Relaxed structures from a DFT study of these cases:
- tetrakis(ethylmethylamido)hafnium adsorbed on a full inhibitor layer of butanal (bound by butanal → C4H7O* + ½ H2; 3.8 per nm²) on bare Ru(0001)
- the reaction Hf(NEtMe)4 → C12H31HfN4* + H* (by C-H scission; Hf(NEtMe)4 = tetrakis(ethylmethylamido)hafnium) at a full inhibitor layer of butanal (bound by butanal → C4H7O* + ½ H2; 3.8 per nm²) on bare Ru(0001)
- the reaction [C4H7O]* + Hf(NEtMe)4 → NEtMe* + [C4H7O]Hf(NEtMe)3* (Hf(NEtMe)4 = tetrakis(ethylmethylamido)hafnium) at a full inhibitor layer of butanal (bound by butanal → C4H7O* + ½ H2; 3.8 per nm²) on bare Ru(0001)
- the reaction Hf(NEtMe)4 → Hf(NEtMe)3* + NEtMe* (Hf(NEtMe)4 = tetrakis(ethylmethylamido)hafnium) at a full inhibitor layer of butanal (bound by butanal → C4H7O* + ½ H2; 3.8 per nm²) on bare Ru(0001)
- tetrakis(ethylmethylamido)hafnium adsorbed on a full inhibitor layer of butanal (bound by butanal → C4H7O* + ½ H2; 3.8 per nm²), less one molecule per cell, on bare Ru(0001)
- the reaction Hf(NEtMe)4 → C12H31HfN4* + H* (by C-H scission; Hf(NEtMe)4 = tetrakis(ethylmethylamido)hafnium) at a full inhibitor layer of butanal (bound by butanal → C4H7O* + ½ H2; 3.8 per nm²), less one molecule per cell, on bare Ru(0001)
- the reaction [C4H7O]* + Hf(NEtMe)4 → NEtMe* + [C4H7O]Hf(NEtMe)3* (Hf(NEtMe)4 = tetrakis(ethylmethylamido)hafnium) at a full inhibitor layer of butanal (bound by butanal → C4H7O* + ½ H2; 3.8 per nm²), less one molecule per cell, on bare Ru(0001)
- the reaction Hf(NEtMe)4 → Hf(NEtMe)3* + NEtMe* (Hf(NEtMe)4 = tetrakis(ethylmethylamido)hafnium) at a full inhibitor layer of butanal (bound by butanal → C4H7O* + ½ H2; 3.8 per nm²), less one molecule per cell, on bare Ru(0001)

They can include metastable forms and reference structures, such as a clean host or a free molecule. Learned potentials proposed many of the starting structures, and made any amorphous part.

A slab (C32H67HfN4O5Ru100), relaxed in r2SCAN+rVV10 with the first 50 atoms held:
209
Lattice="13.485 0 0 -6.7425 11.6784 0 0 0 30" pbc="T T F"
Ru 0 1.557 6
Ru 2.697 1.557 6
Ru 5.394 1.557 6
Ru 8.091 1.557 6
Ru 10.788 1.557 6
Ru -1.349 3.893 6
Ru 1.348 3.893 6
Ru 4.045 3.893 6
Ru 6.742 3.893 6
Ru 9.439 3.893 6
Ru -2.697 6.229 6
Ru 0 6.229 6
Ru 2.697 6.229 6
Ru 5.394 6.229 6
Ru 8.091 6.229 6
Ru -4.046 8.564 6
Ru -1.349 8.564 6
Ru 1.348 8.564 6
Ru 4.045 8.564 6
Ru 6.742 8.564 6
Ru -5.394 10.9 6
Ru -2.697 10.9 6
Ru 0 10.9 6
Ru 2.697 10.9 6
Ru 5.394 10.9 6
Ru 1.348 0.779 8.126
Ru 4.045 0.779 8.126
Ru 6.742 0.779 8.126
Ru 9.439 0.779 8.126
Ru 12.136 0.779 8.126
Ru 0 3.114 8.126
Ru 2.697 3.114 8.126
Ru 5.394 3.114 8.126
Ru 8.091 3.114 8.126
Ru 10.788 3.114 8.126
Ru -1.349 5.45 8.126
Ru 1.348 5.45 8.126
Ru 4.045 5.45 8.126
Ru 6.742 5.45 8.126
Ru 9.439 5.45 8.126
Ru -2.697 7.786 8.126
Ru 0 7.786 8.126
Ru 2.697 7.786 8.126
Ru 5.394 7.786 8.126
Ru 8.091 7.786 8.126
Ru -4.046 10.121 8.126
Ru -1.349 10.121 8.126
Ru 1.348 10.121 8.126
Ru 4.045 10.121 8.126
Ru 6.742 10.121 8.126
Ru 5.389 1.554 10.239
Ru 10.78 1.564 10.225
Ru 1.351 3.89 10.239
Ru 0.008 6.216 10.25
Ru 2.694 6.23 10.248
Ru 5.388 6.214 10.235
Ru 8.08 6.223 10.246
Ru 6.752 8.548 10.24
Ru -1.355 8.555 10.224
Ru 1.354 8.559 10.246
Ru 4.047 8.561 10.241
Ru -0.014 10.903 10.239
Ru 5.391 10.889 10.231
Ru 2.695 1.546 10.255
Ru 8.084 1.542 10.261
Ru 0.008 1.561 10.269
Ru -1.353 3.88 10.268
Ru 4.046 3.869 10.272
Ru 6.709 3.892 10.272
Ru 9.447 3.891 10.251
Ru -2.709 6.231 10.26
Ru -4.044 8.558 10.277
Ru -5.402 10.897 10.262
Ru -2.699 10.904 10.258
Ru 2.688 10.904 10.254
Ru 1.346 0.754 12.282
Ru 6.73 0.768 12.276
Ru 12.136 0.784 12.259
Ru 2.694 3.095 12.311
Ru 5.353 3.093 12.336
Ru 8.054 3.094 12.259
Ru 10.765 3.085 12.329
Ru -1.372 5.425 12.275
Ru 1.37 5.437 12.312
Ru 4.077 5.419 12.278
Ru 9.353 5.446 12.345
Ru 0.044 7.76 12.291
Ru 2.718 7.803 12.307
Ru 8.084 7.793 12.292
Ru -4.064 10.106 12.3
Ru -1.312 10.094 12.279
Ru 1.359 10.124 12.266
Ru 4.096 10.134 12.263
Ru 6.686 10.132 12.327
Ru 9.389 0.738 12.379
Ru 0.01 3.087 12.383
Ru 6.777 5.437 12.352
Ru -2.678 7.732 12.381
Ru 5.348 7.75 12.387
Ru 4.017 0.747 12.483
N 8.042 5.385 14.079
H -0.089 7.873 14.115
C -1.174 8.389 14.078
O 5.256 10.02 14.076
H 3.231 8.352 14.217
H -3.833 9.897 14.228
C 10.344 1.403 14.31
O 10.49 2.728 14.32
H 7.667 3.274 14.252
C 1.205 3.856 14.286
O 1.304 5.167 14.349
H -0.936 5.787 14.268
C 4.215 7.794 14.272
O -1.15 9.683 14.291
H 2.18 3.288 14.384
H 8.302 7.455 14.423
C 5.339 8.689 14.35
H 11.26 0.803 14.488
C 4.73 0.895 14.511
C -2.207 7.499 14.522
C 3.368 0.401 14.553
C 9.112 0.732 14.568
C 0.006 3.14 14.584
H 5.538 0.174 14.682
H -0.274 0.993 14.821
H 2.65 1.163 14.85
H 8.282 1.385 14.841
H -0.833 3.78 14.83
C 7.881 4.171 14.873
H -2.546 5.393 14.921
H 3.432 5.892 14.915
O 5.017 2.184 14.99
C -1.744 6.134 14.96
C 7.944 6.554 14.969
H 6.15 8.444 15.035
H 1.499 10.491 15.013
H 3.261 10.526 15.032
C -3.752 10.688 15.033
H -2.966 7.966 15.148
H 6.888 6.722 15.192
H -5.911 10.873 15.202
C 4.131 6.658 15.27
C 2.372 11.095 15.308
C 0.025 1.868 15.41
H 5.106 6.172 15.37
H 8.772 3.935 15.458
H 6.998 4.237 15.523
H -2.924 10.278 15.613
H 1.048 1.658 15.736
C -5.048 10.621 15.823
H 9.716 6.158 16.194
H -5.202 9.609 16.206
C -1.074 6.157 16.338
C 8.683 6.47 16.299
H -0.196 6.808 16.32
H -0.539 10.479 16.273
H 11.587 2.223 16.35
H 2.636 7.584 16.537
C -0.877 1.977 16.639
H 3.076 4.198 16.637
H -0.746 5.16 16.638
C 3.657 7.2 16.619
H -5.021 11.305 16.676
H 1.468 3.553 16.82
H 8.665 7.449 16.782
C 2.363 11.316 16.821
Hf 4.815 1.754 16.973
H 8.193 5.768 16.97
H 4.298 8.021 16.952
H 8.22 0.198 17.133
H 9.987 0.207 17.126
H -1.765 6.538 17.095
H 12.596 1.036 17.197
H 8.87 2.664 17.331
H -0.532 2.764 17.315
C 2.421 3.679 17.349
H -1.611 9.532 17.29
C -0.905 10.375 17.292
H 5.019 4.607 17.444
H 3.663 6.431 17.391
H 2.367 10.364 17.358
N 2.995 2.374 17.656
H 6.69 4.984 17.808
N -1.506 11.606 17.76
N 6.172 2.922 17.948
H -0.06 10.089 17.933
C 5.858 4.328 18.09
H 1.757 5.526 18.243
H 1.126 1.627 18.301
C 8.65 3.005 18.345
H 8.714 4.095 18.362
H 2.502 0.584 18.634
C 2.181 1.624 18.598
C 2.167 4.567 18.563
H 7.301 1.412 18.817
C 7.279 2.504 18.794
H 9.428 2.621 19.008
H 5.577 4.585 19.124
H 3.085 4.748 19.128
H -3.543 10.407 19.127
H 1.44 4.11 19.237
C -1.716 11.587 19.207
H 4.605 0.875 19.521
H 2.234 2.019 19.622
H -2.114 9.488 19.59
C -2.612 10.452 19.696
H -0.743 11.507 19.72
H 7.098 2.838 19.831
H -2.858 10.586 20.751

A slab (C20H35O5Ru100), relaxed in r2SCAN+rVV10 with the first 50 atoms held:
160
Lattice="13.485 0 0 -6.7425 11.6784 0 0 0 25" pbc="T T F"
Ru 0 1.557 6
Ru 2.697 1.557 6
Ru 5.394 1.557 6
Ru 8.091 1.557 6
Ru 10.788 1.557 6
Ru -1.349 3.893 6
Ru 1.348 3.893 6
Ru 4.045 3.893 6
Ru 6.742 3.893 6
Ru 9.439 3.893 6
Ru -2.697 6.229 6
Ru 0 6.229 6
Ru 2.697 6.229 6
Ru 5.394 6.229 6
Ru 8.091 6.229 6
Ru -4.046 8.564 6
Ru -1.349 8.564 6
Ru 1.348 8.564 6
Ru 4.045 8.564 6
Ru 6.742 8.564 6
Ru -5.394 10.9 6
Ru -2.697 10.9 6
Ru 0 10.9 6
Ru 2.697 10.9 6
Ru 5.394 10.9 6
Ru 1.348 0.779 8.126
Ru 4.045 0.779 8.126
Ru 6.742 0.779 8.126
Ru 9.439 0.779 8.126
Ru 12.136 0.779 8.126
Ru 0 3.114 8.126
Ru 2.697 3.114 8.126
Ru 5.394 3.114 8.126
Ru 8.091 3.114 8.126
Ru 10.788 3.114 8.126
Ru -1.349 5.45 8.126
Ru 1.348 5.45 8.126
Ru 4.045 5.45 8.126
Ru 6.742 5.45 8.126
Ru 9.439 5.45 8.126
Ru -2.697 7.786 8.126
Ru 0 7.786 8.126
Ru 2.697 7.786 8.126
Ru 5.394 7.786 8.126
Ru 8.091 7.786 8.126
Ru -4.046 10.121 8.126
Ru -1.349 10.121 8.126
Ru 1.348 10.121 8.126
Ru 4.045 10.121 8.126
Ru 6.742 10.121 8.126
Ru 5.39 1.56 10.241
Ru 8.091 1.554 10.244
Ru 10.787 1.558 10.233
Ru 1.35 3.892 10.241
Ru -2.707 6.24 10.246
Ru 5.402 6.216 10.226
Ru -1.352 8.561 10.229
Ru 4.044 8.566 10.24
Ru 6.757 8.554 10.238
Ru 5.384 10.885 10.241
Ru 2.699 1.545 10.267
Ru 0 1.557 10.263
Ru -1.356 3.881 10.261
Ru 4.044 3.877 10.263
Ru 6.73 3.89 10.261
Ru 9.445 3.882 10.26
Ru 0.006 6.222 10.252
Ru 2.693 6.233 10.251
Ru 8.08 6.233 10.254
Ru -4.052 8.562 10.262
Ru 1.353 8.559 10.265
Ru -5.399 10.891 10.276
Ru -2.703 10.899 10.263
Ru -0.007 10.896 10.253
Ru 2.692 10.902 10.261
Ru 1.343 0.737 12.29
Ru 6.742 0.753 12.273
Ru 12.146 0.776 12.269
Ru 2.675 3.097 12.298
Ru 5.406 3.099 12.336
Ru 8.08 3.148 12.277
Ru 10.757 3.098 12.338
Ru -1.376 5.435 12.267
Ru 1.344 5.447 12.314
Ru 4.068 5.435 12.279
Ru 6.772 5.452 12.285
Ru 9.395 5.468 12.278
Ru 0.017 7.757 12.305
Ru 2.721 7.796 12.311
Ru 8.095 7.764 12.305
Ru -4.08 10.104 12.3
Ru -1.325 10.09 12.306
Ru 1.364 10.122 12.287
Ru 4.096 10.119 12.3
Ru 6.7 10.128 12.339
Ru 4.021 0.761 12.421
Ru 9.392 0.767 12.366
Ru 0.004 3.082 12.363
Ru 5.375 7.741 12.351
Ru -2.701 7.752 12.378
C -1.275 8.332 14.141
O 5.224 9.895 14.138
H -0.25 7.746 14.173
C 5.192 1.365 14.34
O 5.553 2.652 14.316
O 10.388 2.837 14.337
H 2.205 3.402 14.335
C 1.182 3.885 14.272
O 1.178 5.193 14.349
C 4.3 7.625 14.259
H 3.277 8.102 14.294
O -1.179 9.63 14.321
C 10.216 1.523 14.395
H 3.97 5.456 14.394
H -1.401 5.623 14.364
C 5.37 8.572 14.382
H 5.996 0.624 14.537
C 8.947 0.898 14.528
C -2.397 7.538 14.544
C 3.848 0.985 14.619
C 0.071 3.037 14.555
H 11.1 0.915 14.651
H 8.131 1.603 14.715
H 1.321 10.61 14.712
H 1.229 1.245 14.772
H 3.255 1.871 14.842
H -0.819 3.549 14.913
H -3.08 5.533 14.93
H -0.478 1.001 15.011
C -2.163 6.126 15.013
C 4.373 6.309 15
H 6.236 8.309 14.992
H -3.165 8.086 15.088
C 0.333 1.706 15.215
H 5.422 6.052 15.18
H -2.733 10.595 15.162
H 3.022 10.707 15.166
C 2.07 11.243 15.226
H -4.342 11.276 15.35
C -3.273 11.484 15.48
H 2.518 6.525 16.089
C 3.569 6.32 16.296
C -1.606 6.053 16.434
H -0.638 6.554 16.495
H 7.41 0.238 16.742
C 0.51 1.851 16.727
H -1.476 5.016 16.749
C 1.631 11.404 16.681
H 3.633 5.354 16.8
C 3.776 0.083 16.954
H 1.339 2.523 16.964
H 3.954 7.089 16.971
H 4.852 0.202 17.104
H -2.292 6.539 17.132
H 9.101 0.316 17.242
H 0.707 0.885 17.197
H -0.396 2.269 17.174
H 1.526 10.432 17.167
H 3.288 0.997 17.299
H -3.306 10.936 17.586
